Relaxed structures: P3121 GeO2(10-10) on Cmcm Ta3N5(110)

2 cells of GeO2(10-10) on 1 of Ta3N5(110), with [0001] along [1-10]; the film is strained by +4.2% and −3.1% in the plane and +0.4% along its normal. The learned potential PET-MAD placed the film on the substrate, for up to three pairs of terminations. DFT then relaxed up to 6 Å on each side of the interface, with the rest of the substrate held and the rest of the film rigid, and the same atoms of each slab alone.

The strained slab of P3121 GeO2(10-10) alone (30 Ge and 60 O atoms), relaxed in r2SCAN+rVV10:
90
Lattice="5.4743 0 0 0 10.272 0 0 0 35.84" pbc="T T F"
O 3.462 5.786 7.039
O 1.714 3.239 7.308
O 4.391 3.109 7.604
O 4.513 8.378 7.732
Ge 3.069 4.232 7.817
Ge 4.762 6.656 7.859
O 0.293 0.795 8.128
Ge 0.406 2.562 8.284
O 0.579 5.838 8.451
Ge 5.028 9.666 8.865
O 2.956 4.77 9.475
O 3.483 10.141 9.592
O 0.816 8.85 9.794
O 0.754 2.891 9.982
Ge 2.15 3.75 10.621
Ge 2.355 9.213 10.581
O 3.354 7.797 10.946
O 3.403 2.585 10.982
O 1.698 4.721 11.984
O 1.782 9.954 12.064
O 4.494 0.404 12.243
O 4.482 5.56 12.247
Ge 3.958 2.044 12.523
Ge 3.938 7.2 12.49
Ge 0.282 4.617 12.994
Ge 0.282 9.753 12.994
O 5.268 2.963 13.243
O 5.268 8.099 13.243
O 2.56 2.182 13.551
O 2.56 7.318 13.551
O 0.756 0.135 14.538
O 0.756 5.271 14.538
Ge 2.127 1.157 14.889
Ge 2.127 6.293 14.889
O 3.502 0.133 15.24
O 3.502 5.269 15.24
O 1.673 2.169 16.227
O 1.673 7.305 16.227
O 4.47 2.975 16.539
O 4.47 8.111 16.539
Ge 3.964 4.622 16.793
Ge 3.964 9.758 16.793
Ge 0.282 2.049 17.276
Ge 0.282 7.185 17.276
O 5.268 0.395 17.525
O 5.268 5.531 17.525
O 2.56 4.75 17.833
O 2.56 9.886 17.833
O 0.756 2.703 18.82
O 0.756 7.839 18.82
Ge 2.127 3.725 19.171
Ge 2.127 8.861 19.171
O 3.502 2.701 19.522
O 3.502 7.837 19.522
O 1.673 4.737 20.509
O 1.673 9.873 20.509
O 4.47 0.407 20.821
O 4.47 5.543 20.821
Ge 3.964 2.054 21.075
Ge 3.964 7.191 21.075
Ge 0.282 4.617 21.558
Ge 0.282 9.753 21.558
O 5.268 2.963 21.807
O 5.268 8.099 21.807
O 2.56 2.182 22.115
O 2.56 7.318 22.115
O 0.757 0.125 23.107
O 0.757 5.261 23.107
Ge 2.108 1.172 23.453
Ge 2.108 6.308 23.453
O 3.501 0.191 23.853
O 3.501 5.328 23.853
O 1.667 2.218 24.77
O 1.667 7.354 24.77
O 4.449 3.049 25.254
O 4.449 8.185 25.254
Ge 3.972 4.721 25.413
Ge 3.972 9.857 25.413
Ge 0.32 2.132 25.878
Ge 0.32 7.268 25.878
O 5.261 0.498 26.133
O 5.261 5.634 26.133
O 2.553 4.733 26.451
O 2.553 9.869 26.451
O 0.882 2.723 27.417
O 0.882 7.859 27.417
Ge 2.396 3.513 27.706
Ge 2.396 8.649 27.706
O 3.483 3.164 28.854
O 3.483 8.3 28.854

The interface (30 Ge, 70 N, 60 O and 42 Ta atoms), relaxed in r2SCAN+rVV10:
202
Lattice="5.4743 0 0 0 10.272 0 0 0 60.48" pbc="T T F"
N 0.017 5.902 7.386
N 0.022 9.509 7.388
N 0.725 2.568 7.69
Ta 0.86 7.705 7.922
Ta 1.366 0.642 8.108
Ta 1.364 4.5 8.107
N 2.422 6.398 8.229
N 2.427 9.009 8.225
N 3.302 1.212 8.589
N 3.303 3.927 8.584
Ta 4.069 5.758 8.866
Ta 4.071 9.65 8.867
Ta 4.644 2.568 9.142
N 5.16 7.705 9.414
N 0.367 0.751 9.676
N 0.366 4.384 9.675
N 3.914 5.898 10.98
N 3.913 9.512 10.98
N 4.569 2.568 11.236
Ta 4.955 7.702 11.44
Ta 0.092 0.607 11.668
Ta 0.092 4.526 11.668
N 0.919 6.36 12.021
N 0.922 9.046 12.021
N 1.83 1.224 12.288
N 1.83 3.912 12.288
Ta 2.659 5.753 12.602
Ta 2.659 9.655 12.602
Ta 3.265 2.568 12.831
N 3.649 7.704 12.976
N 4.333 0.757 13.235
N 4.333 4.379 13.235
N 2.53 5.893 14.624
N 2.53 9.515 14.624
N 3.214 2.568 14.882
Ta 3.597 7.704 15.027
Ta 4.203 0.617 15.257
Ta 4.203 4.519 15.257
N 5.033 6.36 15.57
N 5.033 9.048 15.57
N 0.459 1.224 15.911
N 0.459 3.912 15.911
Ta 1.289 5.753 16.225
Ta 1.289 9.655 16.225
Ta 1.895 2.568 16.454
N 2.278 7.704 16.599
N 2.962 0.757 16.858
N 2.962 4.379 16.858
N 1.159 5.893 18.247
N 1.159 9.515 18.247
N 1.843 2.568 18.506
Ta 2.226 7.704 18.651
Ta 2.832 0.617 18.88
Ta 2.832 4.519 18.88
N 3.662 6.36 19.194
N 3.662 9.048 19.194
N 4.563 1.224 19.535
N 4.563 3.912 19.535
Ta 5.392 5.753 19.848
Ta 5.392 9.655 19.848
Ta 0.524 2.568 20.078
N 0.907 7.704 20.223
N 1.591 0.757 20.481
N 1.591 4.379 20.481
N 5.263 5.893 21.87
N 5.263 9.515 21.87
N 0.472 2.568 22.129
Ta 0.856 7.704 22.274
Ta 1.462 0.617 22.503
Ta 1.462 4.519 22.503
N 2.291 6.36 22.817
N 2.291 9.048 22.817
N 3.192 1.224 23.158
N 3.192 3.912 23.158
Ta 4.021 5.753 23.472
Ta 4.021 9.655 23.472
Ta 4.627 2.568 23.701
N 5.011 7.704 23.846
N 0.221 0.757 24.105
N 0.221 4.379 24.105
N 3.892 5.893 25.494
N 3.892 9.515 25.494
N 4.576 2.568 25.752
Ta 4.959 7.704 25.898
Ta 0.091 0.617 26.127
Ta 0.091 4.519 26.127
N 0.918 6.356 26.404
N 0.916 9.047 26.465
N 1.826 3.897 26.737
N 1.825 1.224 26.78
Ta 2.643 5.718 27.01
Ta 2.648 9.664 27.119
Ta 3.271 2.551 27.355
N 3.619 7.706 27.454
N 4.325 4.36 27.738
N 4.336 0.776 27.755
N 2.465 5.839 28.993
N 2.526 9.566 29.145
N 3.152 2.561 29.432
Ta 3.569 7.714 29.497
Ta 4.214 0.61 29.813
Ta 4.235 4.508 29.785
N 4.988 6.346 29.987
N 4.98 9.037 30.134
N 0.495 1.167 30.429
N 0.418 3.89 30.445
Ta 1.385 5.842 30.502
Ta 1.279 9.508 30.769
N 2.133 7.615 30.908
Ta 1.821 2.523 30.974
N 2.872 4.603 31.336
N 3.042 0.768 31.48
O 1.339 9.477 32.703
O 1.797 2.849 32.907
Ge 2.857 4.259 33.111
Ge 2.937 10.165 33.082
O 4.162 8.932 33.339
O 4.488 3.822 33.528
O 2.235 5.596 34.048
O 2.687 0.701 34.611
O 5.223 6.64 34.642
O 5.357 1.435 34.721
Ge 4.752 8.313 34.862
Ge 4.87 3.068 35.051
Ge 1.045 5.688 35.34
Ge 1.167 0.513 35.461
O 0.629 9.14 35.601
O 0.614 4.057 35.805
O 3.392 3.203 35.979
O 3.407 8.419 35.974
O 1.63 6.356 36.833
O 1.542 1.169 37.035
Ge 2.929 2.193 37.322
Ge 2.969 7.376 37.287
O 4.321 1.194 37.658
O 4.336 6.348 37.658
O 2.5 3.234 38.638
O 2.5 8.37 38.638
O 5.296 4.04 38.951
O 5.296 9.176 38.951
Ge 4.791 0.551 39.205
Ge 4.791 5.688 39.205
Ge 1.109 3.114 39.688
Ge 1.109 8.25 39.688
O 0.62 1.461 39.937
O 0.62 6.597 39.937
O 3.387 0.679 40.245
O 3.387 5.815 40.245
O 1.582 3.768 41.232
O 1.582 8.904 41.232
Ge 2.954 4.79 41.583
Ge 2.954 9.926 41.583
O 4.329 3.765 41.934
O 4.329 8.902 41.934
O 2.5 0.666 42.921
O 2.5 5.802 42.921
O 5.296 1.472 43.233
O 5.296 6.608 43.233
Ge 4.791 3.119 43.487
Ge 4.791 8.255 43.487
Ge 1.109 0.546 43.97
Ge 1.109 5.682 43.97
O 0.62 4.029 44.219
O 0.62 9.165 44.219
O 3.387 3.247 44.527
O 3.387 8.383 44.527
O 1.582 1.2 45.514
O 1.582 6.336 45.514
Ge 2.954 2.221 45.865
Ge 2.954 7.357 45.865
O 4.329 1.198 46.216
O 4.329 6.334 46.216
O 2.5 3.234 47.203
O 2.5 8.37 47.203
O 5.296 4.04 47.515
O 5.296 9.176 47.515
Ge 4.791 0.551 47.769
Ge 4.791 5.688 47.769
Ge 1.138 3.147 48.266
Ge 1.138 8.283 48.266
O 0.536 1.533 48.556
O 0.536 6.669 48.556
O 3.34 0.595 48.766
O 3.34 5.731 48.766
O 1.702 3.739 49.789
O 1.702 8.875 49.789
Ge 2.895 4.936 50.3
Ge 2.895 10.072 50.3
O 4.864 4.8 50.672
O 4.864 9.936 50.672
O 1.997 1.167 51.062
O 1.997 6.303 51.062
Ge 0.477 0.726 51.709
Ge 0.477 5.862 51.709
O 2.926 4.045 51.999
O 2.926 9.181 51.999
O 4.94 2.046 52.217
Ge 4.577 3.704 52.187
O 4.94 7.182 52.217
Ge 4.577 8.839 52.187
O 0.278 4.692 53.047
O 0.278 9.828 53.047

The strained slab of P3121 GeO2(10-10) alone (30 Ge and 60 O atoms), relaxed in r2SCAN+rVV10:
90
Lattice="5.4743 0 0 0 10.272 0 0 0 33.6" pbc="T T F"
O 1.561 2.953 7.019
O 4.303 3.572 6.981
O 1.552 8.098 7.022
O 4.298 8.71 6.985
Ge 2.843 3.74 7.896
Ge 2.837 8.879 7.898
Ge 0.088 2.882 7.956
Ge 0.081 8.02 7.961
O 2.409 0.261 8.236
O 2.41 5.395 8.224
O 5.236 1.238 8.399
O 5.238 6.374 8.4
Ge 0.974 0.34 9.266
Ge 0.979 5.474 9.26
O 3.216 2.995 9.443
O 0.398 3.836 9.428
O 3.214 8.124 9.44
O 0.393 8.973 9.434
O 1.474 1.055 10.765
O 1.478 6.185 10.761
Ge 2.845 2.149 10.902
Ge 2.846 7.284 10.903
O 4.263 1.191 11.235
O 4.265 6.33 11.235
O 2.459 3.236 12.214
O 2.459 8.372 12.214
O 5.255 4.042 12.527
O 5.255 9.178 12.527
Ge 4.75 0.553 12.781
Ge 4.75 5.689 12.781
Ge 1.068 3.116 13.263
Ge 1.068 8.252 13.263
O 0.579 1.462 13.512
O 0.579 6.598 13.512
O 3.346 0.681 13.82
O 3.346 5.817 13.82
O 1.542 3.77 14.807
O 1.542 8.906 14.807
Ge 2.913 4.791 15.159
Ge 2.913 9.927 15.159
O 4.288 3.767 15.509
O 4.288 8.903 15.509
O 2.459 0.668 16.496
O 2.459 5.804 16.496
O 5.255 1.474 16.809
O 5.255 6.61 16.809
Ge 4.75 3.121 17.063
Ge 4.75 8.257 17.063
Ge 1.068 0.548 17.546
Ge 1.068 5.684 17.546
O 0.579 4.03 17.794
O 0.579 9.166 17.794
O 3.346 3.249 18.102
O 3.346 8.385 18.102
O 1.542 1.202 19.089
O 1.542 6.338 19.089
Ge 2.913 2.223 19.441
Ge 2.913 7.359 19.441
O 4.288 1.199 19.792
O 4.288 6.335 19.792
O 2.459 3.236 20.778
O 2.459 8.372 20.778
O 5.255 4.042 21.091
O 5.255 9.178 21.091
Ge 4.75 0.553 21.345
Ge 4.75 5.689 21.345
Ge 1.097 3.149 21.841
Ge 1.097 8.285 21.841
O 0.495 1.535 22.132
O 0.495 6.671 22.132
O 3.299 0.596 22.341
O 3.299 5.732 22.341
O 1.661 3.74 23.364
O 1.661 8.877 23.364
Ge 2.855 4.938 23.875
Ge 2.855 10.074 23.875
O 4.823 4.802 24.248
O 4.823 9.938 24.248
O 1.956 1.169 24.638
O 1.956 6.305 24.638
Ge 0.436 0.728 25.284
Ge 0.436 5.864 25.284
O 2.885 4.047 25.575
O 2.885 9.183 25.575
O 4.899 2.047 25.793
Ge 4.536 3.705 25.763
O 4.899 7.183 25.793
Ge 4.536 8.841 25.763
O 0.237 4.693 26.623
O 0.237 9.829 26.623
